Relaxed point defects in K2Se (Pnma)

Each is one defect in a periodic cell, named by the atoms that it adds and removes. Nearby atoms may have rearranged, and its site needn't be the most stable one. Unless it was free, the lattice is the bulk crystal's, which may come from another functional.

One Se vacancy (K32Se15, charge +2), relaxed in r2SCAN+rVV10:
47
Lattice="-8.1177 0 9.8126 -8.1177 0 -9.8126 -8.1177 -9.9929 0" pbc="T T T"
K -11.709 -6.065 -7.97
K -7.98 -1.527 -6.502
Se -17.866 -8.743 -5.96
Se -10.167 -3.838 -6.039
K -13.764 -8.743 -5.586
K -13.416 -3.719 -5.565
K -11.06 -6.279 -4.182
K -10.803 -1.293 -4.211
Se -14.258 -6.197 -3.738
Se -6.144 -1.3 -3.739
K -8.342 -3.86 -3.164
K -16.458 -3.636 -3.169
K -16.404 -8.743 -3.009
K -20.271 -8.742 -2.128
K -12.497 -8.741 -1.877
K -12.38 -3.678 -1.753
Se -10.1 -6.244 -1.151
Se -18.277 -6.274 -1.079
Se -10.161 -1.216 -1.076
Se -1.986 -1.25 -1.149
K -6.91 -6.353 -0.787
K -15.031 -1.141 -0.789
K -15.002 -6.158 -0.657
K -6.884 -1.334 -0.656
K -17.327 -8.739 0.699
K -9.278 -3.757 0.671
K -17.396 -3.737 0.671
K -10.248 -8.744 0.757
Se -14.022 -8.743 1.086
Se -6.083 -3.973 1.129
Se -14.2 -3.52 1.129
K -12.018 -5.943 1.672
K -3.9 -1.553 1.677
K -11.707 -1.427 1.844
K -16.022 -6.341 3.233
K -7.906 -1.154 3.23
K -7.984 -5.971 3.313
Se -18.579 -8.742 3.639
Se -10.167 -3.653 3.773
K -13.089 -8.743 4.1
K -13.415 -3.774 4.249
K -10.808 -6.195 5.602
K -11.06 -1.212 5.634
Se -14.125 -6.355 6.002
Se -6.007 -1.139 6
K -16.532 -8.745 6.471
K -12.378 -3.813 8.061

One Se vacancy (K32Se15, charge +1, atomic moments summing to 0.3 μB), relaxed in r2SCAN+rVV10:
47
Lattice="-8.1177 0 9.8126 -8.1177 0 -9.8126 -8.1177 -9.9929 0" pbc="T T T"
K -11.771 -6.118 -8.012
K -7.997 -1.418 -6.546
Se -18.099 -8.743 -5.952
Se -10.169 -3.813 -6.04
K -13.62 -8.743 -5.742
K -13.423 -3.731 -5.587
K -11.039 -6.274 -4.193
K -10.875 -1.289 -4.191
Se -14.251 -6.245 -3.806
Se -6.135 -1.248 -3.807
K -8.336 -3.829 -3.152
K -16.455 -3.67 -3.154
K -16.425 -8.744 -3.092
K -20.354 -8.745 -1.951
K -12.459 -8.741 -1.846
K -12.395 -3.659 -1.737
Se -18.228 -6.258 -1.099
Se -10.158 -6.219 -1.147
Se -2.041 -1.272 -1.145
Se -10.109 -1.235 -1.096
K -6.918 -6.387 -0.691
K -14.956 -6.197 -0.703
K -6.837 -1.301 -0.703
K -15.037 -1.102 -0.695
K -17.341 -8.741 0.693
K -9.837 -8.742 0.721
K -9.286 -3.756 0.682
K -17.405 -3.739 0.681
Se -14.079 -8.744 1.098
Se -6.079 -3.877 1.118
Se -14.2 -3.616 1.118
K -11.997 -6.076 1.703
K -3.879 -1.416 1.701
K -11.772 -1.375 1.799
K -16.015 -6.298 3.211
K -7.896 -1.197 3.212
K -7.995 -6.07 3.269
Se -18.415 -8.743 3.7
Se -10.169 -3.679 3.773
K -13.244 -8.74 4.158
K -13.423 -3.759 4.225
K -10.877 -6.205 5.618
K -11.037 -1.218 5.622
Se -14.161 -6.296 6.042
Se -6.043 -1.196 6.04
K -16.489 -8.742 6.536
K -12.393 -3.838 8.073

One interstitial K atom (K33Se16, charge +1), relaxed in r2SCAN+rVV10:
49
Lattice="-8.1177 0 9.8126 -8.1177 0 -9.8126 -8.1177 -9.9929 0" pbc="T T T"
K -11.965 -6.359 -8.161
K -7.974 -1.257 -7.595
Se -18.189 -8.872 -5.968
Se -10.074 -3.662 -5.974
K -13.441 -3.785 -5.752
K -13.409 -8.827 -5.67
K -8.574 -1.274 -4.404
K -10.998 -6.283 -4.33
K -11.525 -1.273 -4.264
Se -14.176 -6.229 -3.876
Se -5.639 -1.275 -3.671
K -16.473 -3.859 -3.258
K -8.33 -4.173 -3.06
K -16.452 -8.369 -3.047
K -12.305 -8.836 -1.79
K -20.477 -8.658 -1.811
K -12.361 -3.865 -1.821
Se -10.09 -1.261 -1.401
Se -18.233 -6.279 -1.222
Se -10.128 -6.253 -1.231
K -14.882 -1.271 -0.955
Se -1.877 -1.271 -0.979
K -6.829 -6.312 -0.767
K -14.927 -6.219 -0.769
K -6.836 -1.273 -0.753
K -17.41 -8.791 0.591
K -9.314 -3.736 0.585
K -9.402 -8.634 0.694
K -17.492 -3.901 0.694
Se -22.307 -8.804 1.015
Se -14.164 -8.727 1.011
Se -6.061 -3.808 1.009
Se -14.175 -3.723 1.013
K -11.962 -6.162 1.656
K -11.902 -1.265 1.664
K -3.847 -1.281 1.671
K -7.958 -1.279 2.946
K -15.988 -6.268 3.107
K -7.877 -6.273 3.106
Se -18.273 -8.731 3.637
Se -10.154 -3.808 3.636
K -13.432 -8.758 4.067
K -13.404 -3.714 4.141
K -10.988 -6.251 5.489
K -10.566 -1.275 5.601
Se -6.448 -1.276 5.763
Se -14.168 -6.313 5.942
K -16.47 -8.681 6.558
K -12.305 -3.71 8.033

Se in place of one K atom (K31Se17, charge +1), loosely relaxed in r2SCAN+rVV10:
48
Lattice="-8.1177 0 9.8126 -8.1177 0 -9.8126 -8.1177 -9.9929 0" pbc="T T T"
Se -14.422 -8.746 -8.674
K -12.101 -6.363 -8.052
K -7.911 -1.279 -6.639
Se -10.136 -3.783 -6.025
Se -18.067 -8.739 -5.859
K -13.406 -3.714 -5.656
K -13.599 -8.741 -5.596
K -10.978 -6.297 -4.287
K -10.824 -1.28 -4.106
Se -14.098 -1.206 -3.75
Se -14.235 -6.205 -3.734
Se -6.11 -1.284 -3.734
K -8.229 -3.935 -3.298
K -16.343 -3.554 -3.305
K -16.367 -8.742 -3.098
K -12.578 -3.927 -1.8
K -4.469 -3.562 -1.803
K -20.731 -8.741 -1.692
K -12.291 -8.748 -1.729
Se -10.125 -6.136 -1.206
Se -18.231 -6.67 -0.885
Se -10.115 -0.818 -0.899
K -6.948 -6.215 -0.676
K -15.064 -1.281 -0.677
K -14.998 -6.48 -0.589
K -6.887 -1.012 -0.589
Se -18.082 -8.742 0.534
K -9.582 -8.744 0.746
K -17.469 -3.862 0.711
K -9.355 -3.627 0.704
Se -14.227 -3.812 1.077
Se -6.113 -3.682 1.074
Se -13.744 -8.744 1.205
K -11.839 -6.122 1.749
K -3.733 -1.377 1.743
K -12.09 -1.132 1.758
K -15.913 -6.463 2.998
K -7.798 -1.023 3
K -7.908 -6.212 3.169
Se -18.327 -8.738 3.5
Se -10.132 -3.715 3.78
K -13.403 -3.778 4.158
K -13.131 -8.74 4.262
K -10.965 -1.201 5.517
K -10.821 -6.21 5.714
Se -14.096 -6.282 6.064
K -16.373 -8.74 6.641
Se -10.121 -1.366 8.599

Se in place of one K atom (K31Se17, charge +3), relaxed in r2SCAN+rVV10:
48
Lattice="-8.1177 0 9.8126 -8.1177 0 -9.8126 -8.1177 -9.9929 0" pbc="T T T"
K -12.108 -6.298 -8.045
K -7.921 -1.252 -6.669
Se -10.146 -3.753 -6
K -13.527 -8.751 -5.687
K -13.378 -3.756 -5.612
K -10.972 -6.315 -4.285
K -10.832 -1.222 -4.1
Se -14.234 -6.267 -3.814
Se -6.11 -1.241 -3.814
Se -14.093 -1.233 -3.72
K -8.242 -3.918 -3.31
K -16.359 -3.588 -3.305
K -16.391 -8.749 -3.238
K -12.411 -8.753 -1.795
K -12.556 -3.871 -1.837
K -20.692 -8.747 -1.716
Se -10.243 -6.188 -1.168
Se -2.123 -1.325 -1.172
Se -18.054 -6.801 -0.704
K -14.867 -6.233 -0.743
K -7.005 -6.202 -0.666
K -15.118 -1.304 -0.671
K -6.758 -1.278 -0.744
Se -9.94 -0.701 -0.712
K -9.412 -8.753 0.666
K -17.466 -3.834 0.706
K -9.35 -3.672 0.699
Se -17.384 -8.749 0.759
Se -22.441 -8.751 1.079
Se -14.204 -3.792 1.117
Se -6.085 -3.715 1.117
Se -14.879 -8.752 1.156
K -11.799 -6.045 1.841
K -3.678 -1.464 1.847
K -12.105 -1.21 1.762
K -7.922 -6.26 3.14
K -15.985 -6.096 3.155
K -7.864 -1.41 3.151
Se -18.246 -8.75 3.313
Se -10.261 -8.75 3.742
Se -10.142 -3.759 3.803
K -13.457 -8.75 4.183
K -13.375 -3.756 4.199
K -10.96 -1.2 5.522
K -10.832 -6.285 5.718
Se -14.091 -6.274 6.098
K -16.334 -8.749 6.757
K -12.557 -3.635 7.976

Se in place of one K atom (K31Se17, charge -1), relaxed in r2SCAN+rVV10:
48
Lattice="-8.1177 0 9.8126 -8.1177 0 -9.8126 -8.1177 -9.9929 0" pbc="T T T"
K -11.979 -6.195 -7.98
K -7.955 -1.301 -6.877
Se -18.183 -8.766 -6.16
Se -10.211 -3.927 -6.005
K -13.419 -3.676 -5.691
K -13.501 -8.761 -5.591
K -10.757 -1.301 -4.283
Se -14.486 -6.136 -4.05
Se -6.334 -1.402 -4.05
K -11.256 -6.451 -3.948
Se -14.061 -1.211 -3.795
K -16.412 -8.775 -3.243
K -8.317 -3.89 -3.219
K -16.448 -3.63 -3.215
K -20.506 -8.759 -1.823
K -12.291 -3.686 -1.768
Se -18.292 -6.299 -1.151
Se -10.141 -1.207 -1.167
Se -9.872 -6.013 -1.129
K -14.956 -6.372 -0.886
K -6.786 -1.112 -0.89
K -6.707 -6.222 -0.723
K -14.866 -1.28 -0.729
Se -12.932 -8.711 -0.123
K -9.555 -8.752 0.46
K -17.858 -8.754 0.728
K -17.36 -3.942 0.736
K -9.189 -3.557 0.722
Se -14.142 -3.842 1.022
Se -5.993 -3.653 1.022
Se -22.286 -8.758 1.087
Se -14.747 -8.748 1.472
K -11.854 -6.167 1.583
K -3.754 -1.29 1.572
K -11.984 -1.331 1.81
K -7.95 -6.247 2.916
K -16.082 -6.278 3.334
K -7.965 -1.23 3.33
Se -10.194 -3.611 3.779
Se -18.286 -8.752 3.868
K -13.399 -3.859 4.113
K -13.197 -8.753 4.22
K -10.722 -6.227 5.537
K -11.224 -1.086 5.833
Se -14.048 -6.311 6.017
K -16.4 -8.741 6.658
K -12.311 -3.823 8.016
Se -9.9 -1.497 8.675

Se in place of one K atom (K31Se17, charge -3), relaxed in r2SCAN+rVV10:
48
Lattice="-8.1177 0 9.8126 -8.1177 0 -9.8126 -8.1177 -9.9929 0" pbc="T T T"
Se -14.249 -8.741 -8.631
K -7.884 -1.271 -6.702
Se -10.194 -3.791 -6.159
Se -17.978 -8.743 -5.788
K -13.52 -3.812 -5.727
K -13.714 -8.742 -5.461
K -11.148 -1.314 -4.399
K -11.005 -6.019 -4.059
Se -6.169 -1.301 -3.651
Se -14.289 -6.195 -3.647
K -16.51 -3.756 -3.168
K -8.39 -3.739 -3.165
K -16.619 -8.75 -2.837
K -12.148 -8.74 -1.985
K -12.57 -4.022 -1.706
K -4.451 -3.46 -1.699
Se -18.532 -5.79 -1.477
Se -10.406 -1.694 -1.485
K -19.831 -8.741 -1.239
Se -9.918 -6.244 -1.094
K -6.603 -6.278 -0.811
K -14.727 -1.204 -0.812
K -15.321 -6.616 -0.462
K -7.197 -0.873 -0.464
K -17.414 -3.812 0.631
K -9.302 -3.673 0.627
Se -17.31 -8.748 0.778
K -9.646 -8.738 0.841
Se -13.262 -8.741 1.026
Se -14.282 -3.796 1.032
Se -6.171 -3.685 1.038
K -11.888 -5.96 1.604
K -3.766 -1.528 1.606
K -19.631 -6.683 1.707
K -11.519 -0.811 1.702
K -16.246 -6.688 3.115
K -7.886 -6.222 3.109
K -8.132 -0.82 3.117
Se -10.2 -3.705 3.65
K -13.529 -3.69 4.084
K -13.184 -8.745 4.169
Se -18.635 -8.744 4.458
K -11.146 -6.182 5.418
Se -14.368 -6.241 5.796
K -11.008 -1.478 5.754
Se -6.25 -1.261 5.796
K -16.42 -8.742 6.818
Se -9.92 -1.242 8.72

Se in place of one K atom (K31Se17, charge +2, atomic moments summing to 0.6 μB), relaxed in r2SCAN+rVV10:
48
Lattice="-8.1177 0 9.8126 -8.1177 0 -9.8126 -8.1177 -9.9929 0" pbc="T T T"
Se -14.328 -8.744 -8.692
K -12.093 -6.304 -8.026
K -7.912 -1.307 -6.665
Se -18.144 -8.74 -5.969
Se -10.145 -3.804 -6.032
K -13.617 -8.742 -5.615
K -13.394 -3.716 -5.642
K -11.016 -6.316 -4.288
K -10.778 -1.274 -4.119
Se -14.28 -6.209 -3.757
Se -6.162 -1.285 -3.758
Se -14.051 -1.217 -3.714
K -8.242 -3.987 -3.315
K -16.378 -8.742 -3.167
K -12.604 -3.912 -1.817
K -4.487 -3.573 -1.816
K -20.727 -8.737 -1.714
K -12.338 -8.743 -1.695
Se -10.167 -6.159 -1.203
Se -18.182 -6.745 -0.804
Se -10.07 -0.741 -0.822
K -6.959 -6.213 -0.667
K -15.076 -1.279 -0.668
K -14.953 -6.393 -0.629
K -6.846 -1.095 -0.632
Se -17.824 -8.743 0.605
K -9.441 -8.745 0.69
K -17.479 -3.843 0.698
K -9.368 -3.645 0.692
Se -14.227 -3.798 1.093
Se -6.114 -3.692 1.09
Se -13.999 -8.744 1.243
K -11.86 -6.14 1.764
K -3.75 -1.356 1.76
K -12.09 -1.186 1.783
K -15.92 -6.342 3.057
K -7.916 -6.183 3.144
K -7.802 -1.154 3.055
Se -18.298 -8.741 3.415
Se -10.143 -3.693 3.776
K -13.393 -3.78 4.173
K -13.193 -8.743 4.286
K -11.017 -1.179 5.519
K -10.779 -6.215 5.699
Se -14.051 -6.277 6.101
K -8.238 -3.511 6.492
K -16.353 -8.744 6.646
Se -10.162 -1.338 8.6

Se in place of one K atom (K31Se17, charge -2, atomic moments summing to 0.6 μB), relaxed in r2SCAN+rVV10:
48
Lattice="-8.1177 0 9.8126 -8.1177 0 -9.8126 -8.1177 -9.9929 0" pbc="T T T"
Se -14.285 -8.742 -8.639
K -7.886 -1.239 -6.673
Se -10.181 -3.768 -6.141
Se -18.082 -8.744 -5.885
K -13.486 -3.831 -5.703
K -13.544 -8.745 -5.542
K -11.137 -1.292 -4.353
K -10.955 -6.101 -4.133
Se -14.236 -6.255 -3.661
Se -6.115 -1.24 -3.661
K -16.492 -3.79 -3.175
K -8.373 -3.701 -3.172
K -16.537 -8.749 -3.067
K -12.251 -8.741 -1.886
K -12.529 -3.965 -1.742
K -4.417 -3.52 -1.736
Se -18.421 -5.896 -1.413
Se -10.299 -1.583 -1.419
K -19.901 -8.739 -1.136
Se -9.982 -6.259 -1.147
K -6.701 -6.274 -0.793
K -14.82 -1.213 -0.798
K -15.373 -6.618 -0.447
K -7.249 -0.87 -0.442
K -17.415 -3.741 0.628
K -9.302 -3.74 0.622
K -9.583 -8.74 0.778
Se -14.255 -3.802 1.039
Se -6.143 -3.683 1.045
Se -13.47 -8.739 1.07
Se -17.552 -8.747 1.245
K -11.887 -6.039 1.621
K -3.769 -1.447 1.628
K -19.791 -6.436 1.653
K -11.682 -1.059 1.651
K -16.104 -6.46 3.097
K -7.888 -6.253 3.139
K -7.994 -1.047 3.1
Se -10.188 -3.731 3.665
K -13.494 -3.669 4.111
Se -18.42 -8.745 4.154
K -13.266 -8.744 4.212
K -11.135 -6.203 5.463
K -10.951 -1.399 5.677
Se -14.343 -6.195 5.855
Se -6.226 -1.306 5.851
K -16.391 -8.742 6.76
Se -9.984 -1.229 8.666

K in place of one Se atom (K33Se15, charge +1), relaxed in r2SCAN+rVV10:
48
Lattice="-8.1177 0 9.8126 -8.1177 0 -9.8126 -8.1177 -9.9929 0" pbc="T T T"
K -11.894 -5.73 -7.853
K -8.004 -1.366 -6.535
Se -10.171 -3.773 -5.986
Se -18.284 -8.744 -5.879
K -13.688 -8.743 -5.572
K -13.474 -3.692 -5.571
K -11.062 -6.307 -4.197
K -10.92 -1.355 -4.118
Se -14.299 -6.182 -3.74
Se -6.185 -1.309 -3.741
K -8.355 -3.92 -3.179
K -16.468 -3.569 -3.178
K -16.484 -8.745 -3.109
K -20.479 -8.746 -2.566
K -12.381 -8.742 -1.738
K -12.445 -3.83 -1.687
Se -10.113 -6.248 -1.151
Se -1.995 -1.245 -1.152
Se -18.52 -6.346 -0.943
Se -10.401 -1.148 -0.943
K -15.162 -6.238 -0.721
K -6.826 -6.236 -0.725
K -14.939 -1.25 -0.726
K -7.044 -1.261 -0.721
K -20.307 -8.74 0.718
K -17.193 -8.744 0.72
K -9.336 -3.773 0.685
K -17.459 -3.721 0.684
K -9.366 -8.744 0.772
Se -14.108 -8.746 0.999
Se -14.273 -3.828 1.145
Se -6.152 -3.668 1.144
K -11.979 -6.263 1.698
K -3.857 -1.233 1.697
K -11.894 -1.759 1.96
K -16.081 -6.242 3.157
K -7.962 -1.247 3.154
K -8.009 -6.133 3.291
Se -18.539 -8.742 3.599
Se -10.17 -3.718 3.828
K -13.415 -8.741 4.027
K -13.474 -3.794 4.24
K -11.063 -1.183 5.616
K -10.923 -6.14 5.697
Se -14.243 -6.314 5.948
Se -6.126 -1.176 5.944
K -16.52 -8.742 6.621
K -12.441 -3.665 8.118

K in place of one Se atom (K33Se15, charge +3), relaxed in r2SCAN+rVV10:
48
Lattice="-8.1177 0 9.8126 -8.1177 0 -9.8126 -8.1177 -9.9929 0" pbc="T T T"
K -11.796 -5.804 -7.782
K -8.021 -1.512 -6.493
Se -10.161 -3.816 -5.97
Se -17.978 -8.743 -5.862
K -13.957 -8.744 -5.496
K -13.425 -3.691 -5.506
K -11.12 -6.319 -4.175
K -10.755 -1.365 -4.106
Se -14.331 -6.158 -3.709
Se -6.214 -1.339 -3.71
K -8.324 -3.964 -3.188
K -16.446 -3.531 -3.189
K -16.456 -8.746 -2.932
K -20.265 -8.744 -2.732
K -12.465 -8.746 -1.894
K -12.405 -3.723 -1.703
Se -10.087 -6.236 -1.16
Se -18.462 -6.413 -0.901
Se -10.344 -1.081 -0.902
K -6.899 -6.261 -0.803
K -15.024 -1.235 -0.806
K -15.073 -6.165 -0.658
K -6.953 -1.332 -0.658
K -20.137 -8.743 0.519
K -17.458 -3.757 0.671
K -9.338 -3.739 0.671
K -17.017 -8.744 0.837
K -10.188 -8.744 0.772
Se -13.895 -8.743 0.988
Se -6.157 -3.886 1.184
Se -14.276 -3.608 1.182
K -12.015 -5.999 1.693
K -3.897 -1.491 1.695
K -11.794 -1.691 2.03
K -16.028 -6.191 3.215
K -7.911 -1.303 3.213
K -8.019 -5.981 3.319
Se -18.825 -8.742 3.493
Se -10.159 -3.678 3.842
K -13.184 -8.744 3.993
K -13.424 -3.8 4.305
K -11.121 -1.174 5.633
K -10.756 -6.129 5.708
Se -14.157 -6.38 5.975
Se -6.04 -1.115 5.975
K -16.553 -8.744 6.475
K -12.408 -3.772 8.112
Se -10.091 -1.261 8.651

K in place of one Se atom (K33Se15, charge +2, atomic moments summing to 0.4 μB), relaxed in r2SCAN+rVV10:
48
Lattice="-8.1177 0 9.8126 -8.1177 0 -9.8126 -8.1177 -9.9929 0" pbc="T T T"
K -11.829 -5.789 -7.813
K -8.024 -1.412 -6.543
Se -10.166 -3.788 -5.985
Se -18.16 -8.743 -5.843
K -13.798 -8.744 -5.604
K -13.457 -3.691 -5.536
K -11.108 -6.291 -4.18
K -10.816 -1.354 -4.103
Se -14.327 -6.191 -3.765
Se -6.21 -1.305 -3.766
K -8.338 -3.928 -3.168
K -16.458 -3.565 -3.166
K -16.466 -8.744 -3.012
K -20.37 -8.744 -2.616
K -12.422 -8.744 -1.856
K -12.432 -3.689 -1.693
Se -10.143 -6.212 -1.158
Se -2.027 -1.282 -1.16
Se -18.427 -6.393 -0.913
Se -10.309 -1.101 -0.913
K -6.917 -6.343 -0.713
K -15.039 -6.194 -0.695
K -6.917 -1.304 -0.696
K -15.033 -1.15 -0.717
K -20.124 -8.742 0.63
K -17.442 -3.751 0.675
K -9.322 -3.746 0.677
K -17.019 -8.744 0.786
K -9.837 -8.744 0.762
Se -13.928 -8.746 0.992
Se -6.148 -3.815 1.158
Se -14.268 -3.682 1.158
K -11.996 -6.097 1.703
K -3.876 -1.4 1.707
K -11.83 -1.707 1.998
K -16.061 -6.214 3.211
K -7.947 -1.279 3.211
K -8.029 -6.084 3.272
Se -18.602 -8.741 3.575
Se -10.164 -3.705 3.828
K -13.295 -8.744 4.027
K -13.454 -3.804 4.275
K -11.108 -1.202 5.628
K -10.815 -6.137 5.711
Se -14.189 -6.338 5.999
Se -6.072 -1.157 5.996
K -16.542 -8.744 6.524
K -12.431 -3.807 8.121

One K vacancy (K63Se32, charge -1), relaxed in r2SCAN+rVV10:
95
Lattice="8.1177 -9.9929 9.8126 -8.1177 -9.9929 9.8126 8.1177 -9.9929 -9.8126" pbc="T T T"
K 8.311 -11.267 -6.75
Se 6.081 -13.763 -6.06
Se 6.079 -8.745 -6.099
K 10.954 -13.791 -5.675
K 5.355 -11.248 -4.237
K 7.901 -13.753 -3.185
K 3.88 -13.728 -1.785
K 3.866 -8.744 -1.802
Se 6.1 -16.223 -1.13
Se 6.137 -11.223 -1.145
K 1.283 -11.246 -0.772
K 1.286 -6.239 -0.77
K 1.263 -16.227 -0.74
K 9.348 -16.22 -0.742
K 6.897 -18.735 0.684
K 15.059 -18.736 0.668
K 6.942 -13.699 0.699
K 6.887 -8.742 0.707
Se 10.179 -13.686 1.024
Se 2.065 -18.737 1.09
Se 10.141 -18.735 1.061
Se 2.08 -13.728 1.064
Se 2.003 -8.742 1.059
Se 2.079 -3.754 1.063
K 12.384 -21.23 1.694
K 12.388 -16.24 1.687
K 4.286 -11.224 1.691
K 4.287 -6.258 1.687
K 4.309 -21.249 1.769
K 4.304 -16.227 1.769
K 0.191 -16.217 3.064
K 0.22 -11.222 3.079
K 8.364 -11.206 3.14
K 0.216 -6.262 3.079
K 8.292 -21.203 3.194
K 8.291 -16.258 3.199
Se -1.982 -8.743 3.722
Se 6.088 -23.659 3.8
Se 6.076 -18.734 3.755
Se 6.087 -13.812 3.803
Se -2.038 -13.714 3.751
Se 6.048 -8.744 3.785
K 10.952 -23.743 4.124
K 10.967 -18.735 4.128
K 2.837 -13.69 4.14
K 10.952 -13.73 4.124
K 2.815 -8.737 4.141
K 2.787 -18.737 4.22
K -2.761 -16.232 5.572
K 5.306 -11.268 5.587
K -2.809 -11.234 5.587
K -2.81 -6.247 5.587
K 5.095 -21.087 5.733
K 5.093 -16.385 5.735
Se 1.862 -21.325 5.844
Se 1.859 -16.147 5.843
Se 10.206 -21.22 5.963
Se 10.208 -16.25 5.965
Se 2.041 -11.214 5.991
Se 2.039 -6.268 5.993
K 7.9 -23.666 6.618
K -0.208 -18.741 6.565
K 7.876 -18.734 6.622
K 7.898 -13.807 6.625
K -0.22 -13.72 6.63
K -0.19 -8.738 6.606
K 3.88 -23.767 8.035
K -4.236 -13.747 8.029
K 3.88 -13.703 8.029
K 3.854 -8.746 8.017
K -4.239 -8.748 8.098
Se 6.109 -26.258 8.667
Se 6.2 -21.372 8.662
Se -1.98 -16.255 8.666
Se 6.201 -16.098 8.665
Se -2.014 -11.255 8.683
Se 6.105 -11.213 8.669
K 1.452 -21.039 8.984
K 1.454 -16.43 8.982
K 1.234 -11.256 9.069
K -6.861 -11.25 9.071
K 6.759 -18.736 10.341
K 6.938 -23.783 10.516
K -1.175 -13.782 10.513
K 6.937 -13.685 10.517
Se 2.062 -13.793 10.835
Se 1.932 -18.735 11.14
K 4.281 -21.172 11.441
K 4.284 -16.304 11.438
K 0.248 -16.283 12.951
K 2.912 -18.732 14.09
K -2.814 -16.211 15.398
Se 2.048 -21.257 15.827
Se 2.048 -16.214 15.828
K -0.212 -18.733 16.428
